Relaxed structures from a DFT study of interstitial N in a stack of orthorhombic Hf0.5Zr0.5O2 between TiN(111) electrodes with 5.6 more O per nm²

They can include metastable forms and reference structures, such as a clean host or a free molecule. Learned potentials proposed many of the starting structures, and made any amorphous part.

A periodic cell (Hf36N61O162Ti80Zr36), relaxed in r2SCAN:
375
Lattice="15.1531 0 0 0 10.5307 0 -0.4786 1.3889 25.1728" pbc="T T T"
Ti 1.716 2.499 0.025
Ti 7.691 2.529 0.014
Ti 4.666 2.569 0.015
Ti 9.173 5.092 0.033
Ti 12.284 5.251 0.013
Ti 1.689 7.778 0.038
Ti 4.65 7.845 0.009
Ti 7.726 7.809 0.005
Ti 10.723 7.822 0.022
Ti 3.163 10.377 0.044
Ti 9.184 10.351 0.037
Ti 3.201 5.132 0.068
N 13.77 0.846 1.05
N 12.243 3.461 0.999
N 1.658 0.778 1.129
N 4.678 0.795 1.117
N 7.691 0.782 1.129
N 10.713 0.779 1.097
N 0.177 3.441 1.072
N 6.188 3.439 1.115
N 1.644 6.036 1.116
N 7.694 6.05 1.123
N 10.74 6.023 1.071
N 4.683 6.079 1.137
N 13.775 6.093 1.115
N 0.127 8.709 1.071
N 6.194 8.7 1.108
N 12.263 8.725 1.08
N 3.184 3.406 1.164
N 9.184 3.381 1.164
N 9.216 8.647 1.158
N 3.17 8.668 1.164
Ti 13.782 4.324 2.241
Ti 0.116 1.669 2.279
Ti 3.155 1.668 2.304
Ti 6.186 1.679 2.307
Ti 9.222 1.66 2.303
Ti 12.272 1.699 2.251
Ti 1.655 4.303 2.288
Ti 4.695 4.298 2.326
Ti 7.688 4.285 2.329
Ti 10.722 4.284 2.272
Ti 0.113 6.944 2.296
Ti 3.185 6.947 2.323
Ti 6.187 6.941 2.304
Ti 9.223 6.931 2.301
Ti 12.268 6.961 2.293
Ti 1.658 9.575 2.289
Ti 4.683 9.561 2.314
Ti 7.701 9.553 2.325
Ti 10.723 9.57 2.288
Ti 13.766 9.608 2.262
N 1.641 2.556 3.533
N 10.737 2.551 3.531
N 13.771 2.569 3.503
N 0.126 5.193 3.524
N 12.255 5.193 3.511
N 1.634 7.82 3.531
N 10.744 7.818 3.54
N 13.772 7.834 3.516
N 0.124 10.463 3.525
N 12.255 10.47 3.512
N 4.682 2.54 3.565
N 7.704 2.532 3.572
N 3.165 5.185 3.554
N 6.192 5.168 3.57
N 9.214 5.166 3.554
N 4.685 7.812 3.571
N 7.708 7.804 3.566
N 6.189 10.431 3.563
N 9.213 10.433 3.561
N 3.166 10.45 3.551
Ti 12.269 3.442 4.748
Ti 1.635 0.814 4.783
Ti 4.686 0.785 4.808
Ti 7.692 0.776 4.802
Ti 10.738 0.8 4.784
Ti 13.76 0.808 4.773
Ti 0.122 3.446 4.76
Ti 3.158 3.43 4.794
Ti 6.2 3.398 4.835
Ti 9.219 3.433 4.81
Ti 1.639 6.076 4.787
Ti 4.689 6.051 4.81
Ti 7.692 6.061 4.803
Ti 10.727 6.062 4.783
Ti 13.766 6.067 4.783
Ti 0.119 8.714 4.77
Ti 3.141 8.69 4.787
Ti 6.197 8.653 4.833
Ti 9.23 8.685 4.804
Ti 12.286 8.704 4.754
N 3.155 1.7 5.946
N 12.26 1.709 5.94
N 1.637 4.327 5.944
N 10.74 4.338 5.944
N 12.259 6.973 5.943
N 1.64 9.598 5.947
N 6.174 1.631 6.016
N 0.131 1.687 5.973
N 9.235 1.668 5.975
N 7.716 4.248 6.047
N 4.665 4.287 5.994
N 13.761 4.321 5.963
N 6.182 6.891 6.022
N 9.241 6.929 5.969
N 0.133 6.953 5.972
N 3.158 6.97 5.957
N 7.712 9.506 6.031
N 4.657 9.551 5.99
N 10.732 9.612 5.959
N 13.758 9.593 5.964
Ti 1.679 2.588 7.045
Ti 10.774 2.605 7.032
Ti 3.132 5.231 7.042
Ti 12.207 5.221 7.023
Ti 1.672 7.858 7.049
Ti 10.771 7.871 7.032
Ti 3.137 10.502 7.045
Ti 12.208 10.491 7.027
Ti 4.632 2.55 7.092
Ti 13.768 2.583 7.052
Ti 6.193 5.116 7.097
Ti 0.14 5.192 7.061
Ti 9.235 5.209 7.084
Ti 7.72 7.682 7.119
Ti 4.654 7.827 7.088
Ti 13.771 7.849 7.057
Ti 6.208 10.396 7.118
Ti 0.137 10.452 7.06
Ti 9.167 10.499 7.128
Ti 7.704 2.342 7.166
O 1.612 0.862 8.329
O 10.764 0.896 8.279
O 3.146 3.507 8.277
O 12.306 3.519 8.309
O 1.618 6.129 8.327
O 10.749 6.154 8.275
O 3.155 8.771 8.278
O 12.303 8.783 8.311
O 4.525 0.651 8.517
N 7.559 0.673 8.497
O 13.964 0.815 8.529
O 6.352 3.308 8.512
O 9.364 3.286 8.513
O -0.035 3.439 8.521
O 4.552 5.907 8.522
O 7.548 5.914 8.497
O 13.968 6.081 8.529
O 6.306 8.503 8.501
O 9.358 8.503 8.523
O -0.032 8.707 8.524
Hf 5.955 1.52 9.801
Hf 0.462 1.784 9.792
Hf 8.014 4.218 9.844
Hf 13.446 4.426 9.779
Hf 0.468 7.047 9.793
Hf 8.013 9.53 9.812
Hf 13.449 9.689 9.779
Hf 5.844 6.845 9.886
Hf 10.57 1.935 10.021
Hf 3.306 4.582 10.019
Hf 10.564 7.208 10.018
Hf 3.304 9.865 10.015
O 1.836 3.182 10.647
O 12.074 5.796 10.618
O 12.079 11.061 10.628
O 9.224 5.794 10.685
O 1.839 8.45 10.652
O 9.249 11.059 10.716
O 4.595 3.151 10.763
O 12.008 3.254 10.837
O 4.598 8.412 10.776
O 12.013 8.519 10.837
O 1.904 0.639 10.867
O 6.665 5.238 10.904
O 1.904 5.901 10.867
O 7.195 7.871 10.932
O 7.173 2.632 10.966
O 6.711 10.497 10.985
O 14.496 3.185 11.133
O 14.502 8.451 11.135
O 4.452 0.662 11.228
O 9.429 3.379 11.208
O 14.569 5.82 11.151
O 9.44 8.654 11.208
O 14.569 11.085 11.153
O 4.43 5.94 11.255
Zr 3.102 2.11 12.071
Zr 10.858 4.69 12.093
Zr 3.081 7.382 12.09
Zr 10.854 9.958 12.095
Zr 13.044 1.928 12.162
Zr 0.913 4.549 12.174
Zr 13.051 7.195 12.154
Zr 0.911 9.822 12.177
O 10.641 1.535 12.293
O 10.628 6.792 12.281
Zr 8.416 1.735 12.396
Zr 5.488 4.316 12.393
Zr 8.422 7.025 12.382
Zr 5.471 9.609 12.421
O 1.675 3.06 13.434
O 11.904 3.257 13.421
O 12.416 5.668 13.383
O 2.142 5.844 13.432
O 7.109 5.755 13.425
O 1.663 8.33 13.442
O 6.888 8.389 13.443
O 11.903 8.521 13.415
O 12.407 10.942 13.416
O 2.139 11.107 13.44
O 6.888 3.123 13.458
O 7.096 11.026 13.464
O 4.337 2.648 13.685
O 4.332 7.92 13.697
O 9.719 5.129 13.811
O 9.704 10.404 13.81
O 14.23 2.436 13.864
O -0.172 5.062 13.927
O 14.221 7.701 13.87
O -0.18 10.331 13.925
O 9.162 2.515 14.149
O 4.736 5.224 14.076
O 9.165 7.791 14.144
O 4.721 10.5 14.101
Hf 10.92 1.586 14.582
Hf 3.049 4.234 14.647
Hf 10.925 6.855 14.563
Hf 0.742 1.559 14.703
Hf 5.848 1.625 14.737
Hf 8.116 4.242 14.741
Hf 13.282 4.206 14.68
Hf 0.743 6.826 14.7
Hf 5.859 6.878 14.719
Hf 3.036 9.499 14.662
Hf 8.111 9.505 14.746
Hf 13.275 9.474 14.686
O 11.86 2.952 15.891
O 12.206 5.601 15.856
O 11.858 8.222 15.891
O 12.203 10.858 15.906
O 1.763 2.951 15.957
O 6.792 2.99 16.011
O 2.112 5.585 15.963
O 7.138 5.62 15.978
O 1.764 8.214 15.964
O 6.797 8.25 16.007
O 2.106 10.851 15.982
O 7.139 10.889 15.991
O 9.849 1.075 16.392
O 4.131 3.698 16.398
O -0.277 6.301 16.442
O 9.846 6.342 16.357
O 4.129 8.968 16.407
O -0.283 1.034 16.454
O 4.793 1.117 16.508
O 9.142 3.737 16.502
O 14.241 3.674 16.462
O 4.792 6.38 16.484
O 14.255 8.95 16.454
O 9.144 9.012 16.512
Zr 8.213 1.94 17.246
Zr 13.2 1.921 17.202
Zr 10.843 4.586 17.155
Zr 13.211 7.205 17.179
Zr 10.832 9.849 17.203
Zr 3.125 1.952 17.279
Zr 0.745 4.564 17.255
Zr 5.756 4.582 17.273
Zr 3.136 7.215 17.267
Zr 8.23 7.198 17.251
Zr 0.738 9.839 17.287
Zr 5.762 9.844 17.267
O 12.205 5.844 18.414
O 11.833 3.208 18.455
O 7.141 5.897 18.533
O 11.853 8.474 18.459
O 12.2 11.114 18.513
O 7.152 11.15 18.536
O 1.763 3.257 18.57
O 6.814 3.268 18.584
O 2.091 5.882 18.558
O 1.779 8.523 18.578
O 6.8 8.528 18.592
O 2.081 11.163 18.581
O 14.253 2.523 18.936
O 9.797 5.189 18.88
O 14.252 7.829 18.933
O 9.197 2.538 18.995
O 4.158 2.589 19.019
O -0.304 5.186 18.971
O 4.719 5.206 18.994
O 9.208 7.817 18.982
O 4.167 7.85 19.009
O -0.295 10.439 19.03
O 9.809 10.44 18.964
O 4.728 10.472 18.996
Hf 13.165 4.263 19.689
Hf 10.901 6.896 19.715
Hf 10.856 1.65 19.759
Hf 0.703 1.667 19.815
Hf 5.825 1.666 19.772
Hf 3.093 4.292 19.838
Hf 8.216 4.3 19.79
Hf 0.702 6.92 19.765
Hf 5.825 6.93 19.781
Hf 3.131 9.548 19.836
Hf 8.185 9.54 19.8
Hf 13.172 9.515 19.751
O 12.179 5.596 20.928
O 11.843 2.974 21.031
O 11.819 8.248 21.024
O 7.109 5.576 21.08
O 7.118 10.852 21.08
O 12.204 10.923 21.122
O 1.704 2.976 21.164
O 6.765 2.98 21.188
O 2.075 5.623 21.161
O 1.686 8.249 21.174
O 6.802 8.214 21.211
O 2.124 10.871 21.171
O 14.213 3.633 21.339
O 9.714 6.246 21.285
O 9.226 3.621 21.447
O -0.343 6.341 21.407
O 4.732 6.286 21.417
O 14.162 8.963 21.422
O 9.742 11.52 21.395
O 4.756 11.557 21.426
O 4.123 3.643 21.542
O 4.133 8.877 21.546
O 9.217 8.883 21.48
O -0.308 11.545 21.521
Zr 8.204 1.924 22.236
Zr 10.824 9.812 22.222
Zr 3.153 1.922 22.264
Zr 13.271 2.056 22.331
Zr 10.848 4.673 22.285
Zr 3.133 7.112 22.309
Zr 8.228 7.088 22.284
Zr 0.603 9.795 22.259
Zr 0.464 4.691 22.358
Zr 5.694 4.675 22.387
Zr 5.695 9.918 22.388
Zr 13.265 7.241 22.503
O 11.707 6.251 23.309
O 14.057 5.466 23.604
O 11.826 3.189 23.726
O 11.832 8.764 23.725
O -0.306 3.006 23.818
O 9.553 5.314 23.788
O 7.011 5.818 23.759
O -0.272 8.388 23.81
O 7.162 11.006 23.778
O 5.705 3.189 23.905
O 1.44 5.695 23.91
O 4.209 5.708 23.86
O 5.703 8.472 23.926
O 1.205 10.9 23.929
O 4.206 10.957 23.86
O 13.297 11.153 23.879
O 8.64 2.852 23.996
O 2.715 2.968 23.973
O 8.701 8.186 23.982
O 2.699 8.272 23.964
O 10.206 10.891 23.954
Ti 13.372 3.996 25.077
Ti -0.366 6.617 25.101
Ti 13.295 9.212 25.103
Ti -0.312 11.882 25.141
Ti 11.758 11.868 25.149
Ti 10.163 3.911 25.166
Ti 5.677 6.59 25.169
Ti 5.703 11.849 25.157

A periodic cell (Hf36N61O162Ti80Zr36), relaxed in r2SCAN:
375
Lattice="15.1531 0 0 0 10.5307 0 -0.4786 1.3889 25.1728" pbc="T T T"
Ti 1.724 2.494 0.026
Ti 7.699 2.514 0.016
Ti 4.674 2.564 0.018
Ti 9.185 5.087 0.03
Ti 12.292 5.24 0.012
Ti 1.701 7.774 0.039
Ti 4.657 7.839 0.011
Ti 7.732 7.794 0.005
Ti 10.734 7.812 0.017
Ti 9.194 10.345 0.037
Ti 3.174 10.366 0.045
Ti 3.21 5.122 0.069
N 13.775 0.836 1.049
N 12.252 3.452 0.997
N 1.668 0.77 1.127
N 4.688 0.785 1.121
N 7.699 0.774 1.129
N 10.722 0.77 1.096
N 0.186 3.435 1.072
N 6.195 3.43 1.116
N 1.651 6.027 1.113
N 7.702 6.04 1.121
N 10.748 6.015 1.069
N 4.694 6.069 1.139
N 13.783 6.083 1.115
N 0.136 8.7 1.066
N 6.203 8.692 1.108
N 12.273 8.716 1.076
N 3.192 3.397 1.167
N 9.19 3.371 1.161
N 9.22 8.637 1.153
N 3.177 8.659 1.169
Ti 13.791 4.316 2.24
Ti 9.227 1.649 2.301
Ti 0.123 1.661 2.271
Ti 3.162 1.659 2.307
Ti 6.199 1.671 2.31
Ti 12.279 1.688 2.251
Ti 1.666 4.293 2.292
Ti 4.703 4.288 2.333
Ti 7.693 4.28 2.323
Ti 10.728 4.275 2.267
Ti 0.122 6.936 2.29
Ti 3.191 6.936 2.322
Ti 6.199 6.934 2.305
Ti 9.23 6.922 2.3
Ti 12.277 6.947 2.294
Ti 4.689 9.548 2.321
Ti 7.706 9.55 2.322
Ti 1.67 9.567 2.294
Ti 10.734 9.558 2.279
Ti 13.777 9.6 2.256
N 1.651 2.547 3.533
N 10.748 2.542 3.525
N 13.777 2.561 3.5
N 0.136 5.185 3.523
N 9.223 5.156 3.55
N 12.265 5.183 3.509
N 1.644 7.813 3.533
N 10.754 7.805 3.533
N 13.776 7.824 3.512
N 0.135 10.452 3.522
N 12.265 10.459 3.505
N 4.691 2.53 3.568
N 7.711 2.523 3.572
N 3.176 5.176 3.558
N 6.197 5.158 3.573
N 4.695 7.807 3.57
N 7.715 7.791 3.569
N 3.175 10.441 3.558
N 6.198 10.421 3.568
N 9.22 10.422 3.555
Ti 12.274 3.44 4.748
Ti 1.639 0.807 4.78
Ti 4.696 0.785 4.803
Ti 7.699 0.755 4.819
Ti 10.74 0.79 4.779
Ti 13.779 0.797 4.763
Ti 0.127 3.428 4.756
Ti 3.177 3.427 4.805
Ti 6.208 3.378 4.847
Ti 9.235 3.416 4.793
Ti 7.697 6.027 4.818
Ti 10.736 6.048 4.782
Ti 1.647 6.071 4.787
Ti 4.694 6.065 4.798
Ti 13.785 6.056 4.78
Ti 6.217 8.643 4.846
Ti 0.113 8.687 4.759
Ti 3.158 8.684 4.799
Ti 9.244 8.67 4.786
Ti 12.283 8.707 4.758
N 3.155 1.688 5.941
N 12.268 1.699 5.936
N 1.645 4.323 5.945
N 10.747 4.325 5.937
N 3.167 6.958 5.95
N 12.27 6.96 5.943
N 10.749 9.594 5.932
N 6.194 1.626 6.027
N 9.245 1.649 5.968
N 0.137 1.681 5.959
N 7.722 4.241 6.043
N 4.677 4.263 6.012
N 13.769 4.311 5.964
N 0.144 6.948 5.968
N 6.193 6.886 6.027
N 9.251 6.915 5.97
N 4.673 9.533 5.99
N 7.722 9.511 6.048
N 1.642 9.591 5.959
N 13.769 9.579 5.956
Ti 1.679 2.582 7.037
Ti 10.772 2.595 7.027
Ti 13.777 2.563 7.049
Ti 3.149 5.228 7.045
Ti 12.216 5.206 7.029
Ti 1.689 7.841 7.048
Ti 10.779 7.867 7.029
Ti 0.132 10.461 7.045
Ti 12.224 10.476 7.027
Ti 4.639 2.439 7.149
Ti 7.74 2.431 7.114
Ti 6.185 5.121 7.099
Ti 0.145 5.193 7.057
Ti 9.25 5.188 7.086
Ti 7.738 7.706 7.105
Ti 4.654 7.789 7.099
Ti 13.78 7.834 7.054
Ti 6.133 10.42 7.145
Ti 3.201 10.518 7.084
Ti 9.252 10.45 7.082
O 1.575 0.87 8.295
O 10.755 0.862 8.262
O 3.138 3.51 8.274
O 12.3 3.491 8.321
O 1.624 6.116 8.341
O 10.751 6.148 8.273
O 3.143 8.752 8.284
O 12.311 8.771 8.303
N 4.54 0.642 8.521
O 7.601 0.629 8.512
O 13.954 0.804 8.51
O 6.393 3.269 8.525
O 9.366 3.268 8.516
O -0.034 3.434 8.512
O 4.556 5.903 8.528
O 7.566 5.877 8.495
O 13.962 6.067 8.511
O 6.384 8.511 8.511
O 9.37 8.527 8.496
O -0.045 8.703 8.536
Hf 5.873 1.556 9.85
Hf 0.494 1.788 9.784
Hf 13.465 4.424 9.773
Hf 0.491 7.065 9.805
Hf 8.043 9.466 9.845
Hf 13.476 9.673 9.774
Hf 8.031 4.181 9.87
Hf 5.869 6.836 9.879
Hf 10.628 1.953 9.992
Hf 3.303 4.592 10.008
Hf 10.596 7.196 10.022
Hf 3.413 9.881 9.988
O 1.837 3.196 10.646
O 12.087 5.793 10.609
O 1.854 8.432 10.646
O 12.107 11.081 10.621
O 9.267 5.733 10.708
O 4.696 8.401 10.733
O 9.322 11.075 10.743
O 1.961 0.65 10.825
O 4.602 3.179 10.754
O 12.028 3.26 10.849
O 12.035 8.521 10.819
O 6.675 5.226 10.905
O 1.913 5.902 10.884
O 7.28 7.815 10.889
O 7.196 2.636 10.981
O 6.744 10.48 10.962
O 14.513 3.19 11.128
O 14.574 5.83 11.141
O 14.615 11.07 11.122
O 9.491 3.288 11.242
O 14.519 8.456 11.17
O 9.464 8.643 11.177
O 4.537 0.761 11.296
O 4.437 5.948 11.27
Zr 13.05 1.911 12.139
Zr 3.084 2.127 12.084
Zr 10.86 4.691 12.08
Zr 3.085 7.347 12.114
Zr 10.861 10.015 12.053
Zr 0.9 4.553 12.175
Zr 13.05 7.203 12.164
Zr 0.952 9.841 12.168
O 10.657 6.807 12.264
O 3.277 9.452 12.305
Zr 8.431 1.688 12.397
Zr 5.502 4.309 12.397
Zr 8.452 6.999 12.388
Zr 5.46 9.68 12.444
O 1.653 3.089 13.448
O 11.826 3.19 13.394
O 12.399 5.629 13.361
O 2.14 5.842 13.438
O 7.105 5.76 13.422
O 1.554 8.293 13.444
O 6.855 8.394 13.401
O 11.893 8.542 13.409
O 12.297 10.982 13.414
O 6.869 3.12 13.489
O 7.015 11.031 13.454
O 2.058 11.171 13.462
O 4.31 2.633 13.702
O 9.601 10.528 13.657
O 9.679 5.186 13.771
O 4.275 7.833 13.814
O 14.195 2.443 13.872
O -0.197 5.062 13.925
O 14.153 7.67 13.922
O -0.247 10.344 13.855
O 9.213 2.563 14.067
O 4.75 5.188 14.093
O 9.183 7.854 14.107
O 4.736 10.475 14.205
Hf 10.906 1.594 14.605
Hf 10.924 6.871 14.553
Hf 3.01 9.488 14.642
Hf 0.703 1.584 14.716
Hf 3.043 4.234 14.655
Hf 8.112 4.242 14.729
Hf 13.248 4.182 14.66
Hf 0.71 6.816 14.707
Hf 5.847 6.865 14.724
Hf 8.079 9.524 14.711
Hf 13.251 9.486 14.68
Hf 5.822 1.643 14.765
O 12.196 5.608 15.84
O 11.857 2.959 15.893
O 11.834 8.232 15.893
O 12.192 10.858 15.918
O 1.751 2.949 15.964
O 6.797 2.995 16.027
O 2.099 5.582 15.967
O 7.142 5.617 15.981
O 1.754 8.212 15.956
O 6.79 8.263 15.976
O 2.09 10.845 15.974
O 7.138 10.899 15.986
O 9.83 6.348 16.329
O 9.823 1.067 16.367
O 4.124 3.695 16.406
O 14.233 3.674 16.443
O 4.096 8.978 16.436
O 14.246 8.951 16.437
O -0.303 1.023 16.454
O 9.157 3.723 16.47
O -0.282 6.304 16.471
O 4.795 6.378 16.503
O 9.134 9.024 16.468
O 4.797 1.134 16.555
Zr 10.836 4.596 17.149
Zr 13.191 1.924 17.21
Zr 8.218 7.207 17.234
Zr 13.201 7.215 17.171
Zr 10.813 9.843 17.206
Zr 8.201 1.94 17.254
Zr 3.109 1.952 17.287
Zr 0.731 4.562 17.259
Zr 5.753 4.582 17.276
Zr 3.125 7.215 17.262
Zr 0.733 9.83 17.282
Zr 5.742 9.847 17.257
O 12.197 5.852 18.407
O 11.826 3.216 18.451
O 7.14 5.901 18.53
O 11.848 8.481 18.457
O 7.143 11.15 18.538
O 12.186 11.12 18.518
O 1.754 3.253 18.574
O 6.81 3.269 18.591
O 2.086 5.877 18.56
O 1.768 8.517 18.575
O 6.791 8.526 18.573
O 2.073 11.155 18.578
O 14.249 2.526 18.931
O 9.785 5.197 18.863
O 14.245 7.832 18.928
O 9.197 2.547 18.986
O 4.141 2.582 19.032
O -0.31 5.182 18.98
O 4.72 5.195 19.003
O 4.152 7.839 19.017
O 9.21 7.83 18.952
O -0.304 10.441 19.026
O 9.789 10.449 18.952
O 4.728 10.46 19.01
Hf 13.157 4.265 19.691
Hf 10.892 6.9 19.71
Hf 0.698 1.663 19.814
Hf 5.813 1.664 19.774
Hf 10.846 1.654 19.762
Hf 3.085 4.292 19.84
Hf 8.211 4.306 19.791
Hf 0.693 6.918 19.763
Hf 5.814 6.926 19.776
Hf 3.125 9.54 19.835
Hf 8.167 9.539 19.792
Hf 13.167 9.517 19.75
O 12.166 5.596 20.922
O 11.837 2.973 21.028
O 11.813 8.247 21.018
O 7.1 5.574 21.078
O 7.109 10.849 21.08
O 12.197 10.922 21.124
O 1.695 2.976 21.166
O 6.759 2.978 21.19
O 2.067 5.622 21.163
O 1.679 8.247 21.174
O 6.796 8.212 21.197
O 2.118 10.869 21.167
O 14.203 3.632 21.341
O 9.699 6.24 21.273
O 9.223 3.617 21.441
O -0.352 6.341 21.407
O 4.728 6.286 21.419
O 14.155 8.963 21.422
O 9.732 11.516 21.391
O 4.751 11.561 21.433
O 4.114 3.644 21.548
O 4.126 8.877 21.549
O 9.209 8.877 21.465
O -0.312 11.543 21.517
Zr 8.195 1.921 22.236
Zr 10.814 9.808 22.216
Zr 3.144 1.923 22.263
Zr 13.266 2.052 22.331
Zr 10.842 4.671 22.284
Zr 3.129 7.11 22.307
Zr 8.218 7.088 22.277
Zr 0.599 9.794 22.259
Zr 0.455 4.692 22.357
Zr 5.69 4.672 22.388
Zr 5.687 9.918 22.391
Zr 13.259 7.246 22.506
O 11.697 6.256 23.304
O 14.051 5.467 23.608
O 11.83 3.183 23.723
O 11.841 8.773 23.709
O -0.299 3.006 23.818
O 9.552 5.302 23.785
O 7.011 5.816 23.754
O -0.265 8.383 23.809
O 7.166 11 23.777
O 5.712 3.183 23.906
O 1.441 5.685 23.912
O 4.212 5.7 23.861
O 5.71 8.466 23.924
O 1.216 10.896 23.926
O 4.214 10.947 23.863
O 13.31 11.15 23.878
O 8.646 2.843 23.994
O 2.723 2.96 23.978
O 8.709 8.179 23.974
O 2.708 8.263 23.967
O 10.211 10.885 23.952
Ti 13.381 3.984 25.078
Ti -0.359 6.611 25.101
Ti 13.297 9.197 25.099
Ti -0.305 11.876 25.14
Ti 11.766 11.862 25.144
Ti 10.17 3.9 25.163
Ti 5.681 6.581 25.169
Ti 5.711 11.841 25.159
